Relaxed point defects in Ta3SiC2 (P63/mmc)

Each is one defect in a periodic cell, named by the atoms that it adds and removes. Nearby atoms may have rearranged, and its site needn't be the most stable one. Unless it was free, the lattice is the bulk crystal's, which may come from another functional.

One interstitial Br atom (BrC36Si18Ta54), relaxed in r2SCAN with the lattice free:
109
Lattice="-4.7409 -8.22 0 -9.4727 -0.0052 0 0 0 -17.9333" pbc="T T T"
C -9.518 -7.317 -16.671
C -11.058 -4.592 -16.703
C -7.937 -4.57 -16.682
C -4.81 -4.613 -16.74
C -6.381 -1.842 -16.706
C -3.179 -1.797 -16.703
C -12.689 -7.344 -16.604
C -6.35 -7.32 -16.648
C -9.519 -1.841 -16.64
Ta -3.233 -3.667 -15.579
Ta -11.053 -6.34 -15.524
Ta -4.749 -0.973 -15.471
Ta -7.959 -6.388 -15.4
Ta -4.811 -6.357 -15.446
Ta -6.332 -3.648 -15.449
Ta -7.924 -1.025 -15.39
Ta -9.486 -3.691 -15.34
Ta -1.648 -0.908 -15.282
Si -8.326 -8.096 -13.445
Br -12.552 -7.33 -13.445
Si -6.206 -7.138 -13.445
Si -9.616 -5.802 -13.445
Si -4.666 -4.484 -13.445
Si -7.724 -4.395 -13.445
Si -11.436 -4.32 -13.445
Si -3.308 -2.23 -13.445
Si -9.489 -1.882 -13.445
Si -6.282 -1.881 -13.445
Ta -1.648 -0.908 -11.607
Ta -7.959 -6.388 -11.489
Ta -9.486 -3.691 -11.55
Ta -7.924 -1.025 -11.499
Ta -4.811 -6.357 -11.444
Ta -11.053 -6.34 -11.366
Ta -6.332 -3.648 -11.441
Ta -4.749 -0.973 -11.418
Ta -3.233 -3.667 -11.31
C -12.689 -7.344 -10.285
C -9.518 -7.317 -10.219
C -6.35 -7.32 -10.241
C -11.058 -4.592 -10.186
C -7.937 -4.57 -10.208
C -9.519 -1.841 -10.25
C -6.381 -1.842 -10.183
C -3.179 -1.797 -10.186
C -4.81 -4.613 -10.15
Ta -1.609 -2.748 -8.956
Ta -9.509 -5.488 -8.869
Ta -6.36 -5.489 -8.911
Ta -3.21 -5.502 -8.865
Ta -7.935 -2.761 -8.913
Ta -4.793 -2.758 -8.894
Ta -6.37 -0.013 -8.92
Ta -3.194 -0.005 -8.93
Ta -0.028 -0.009 -8.938
C -11.092 -6.42 -7.614
C -7.933 -6.41 -7.612
C -4.789 -6.416 -7.624
C -9.517 -3.663 -7.624
C -6.363 -3.671 -7.615
C -3.195 -3.662 -7.618
C -7.937 -0.929 -7.63
C -4.778 -0.921 -7.623
C -1.614 -0.924 -7.642
Ta -12.673 -7.331 -6.397
Ta -9.519 -7.321 -6.388
Ta -6.357 -7.316 -6.407
Ta -11.089 -4.577 -6.396
Ta -7.935 -4.581 -6.386
Ta -4.785 -4.589 -6.389
Ta -9.522 -1.848 -6.419
Ta -6.364 -1.836 -6.388
Ta -3.186 -1.843 -6.393
Si -9.519 -5.493 -4.478
Si -6.36 -5.508 -4.478
Si -3.192 -5.494 -4.478
Si -7.958 -2.745 -4.478
Si -4.76 -2.745 -4.478
Si -1.613 -2.746 -4.478
Si -6.358 -0.017 -4.478
Si -3.185 -0.024 -4.478
Si -0.05 -0.033 -4.478
Ta -12.673 -7.331 -2.559
Ta -9.519 -7.321 -2.568
Ta -11.089 -4.577 -2.56
Ta -7.935 -4.581 -2.57
Ta -4.785 -4.589 -2.567
Ta -6.364 -1.836 -2.569
Ta -3.186 -1.843 -2.564
Ta -6.357 -7.316 -2.549
Ta -9.522 -1.848 -2.537
C -11.092 -6.42 -1.342
C -7.933 -6.41 -1.344
C -4.789 -6.416 -1.332
C -9.517 -3.663 -1.332
C -6.363 -3.671 -1.342
C -3.195 -3.662 -1.338
C -7.937 -0.929 -1.327
C -4.778 -0.921 -1.333
C -1.614 -0.924 -1.315
Ta -9.509 -5.488 -0.087
Ta -3.21 -5.502 -0.091
Ta -4.793 -2.758 -0.062
Ta -6.36 -5.489 -0.045
Ta -7.935 -2.761 -0.043
Ta -1.609 -2.748 0
Ta -6.37 -0.013 -0.036
Ta -3.194 -0.005 -0.026
Ta -0.028 -0.009 -0.018
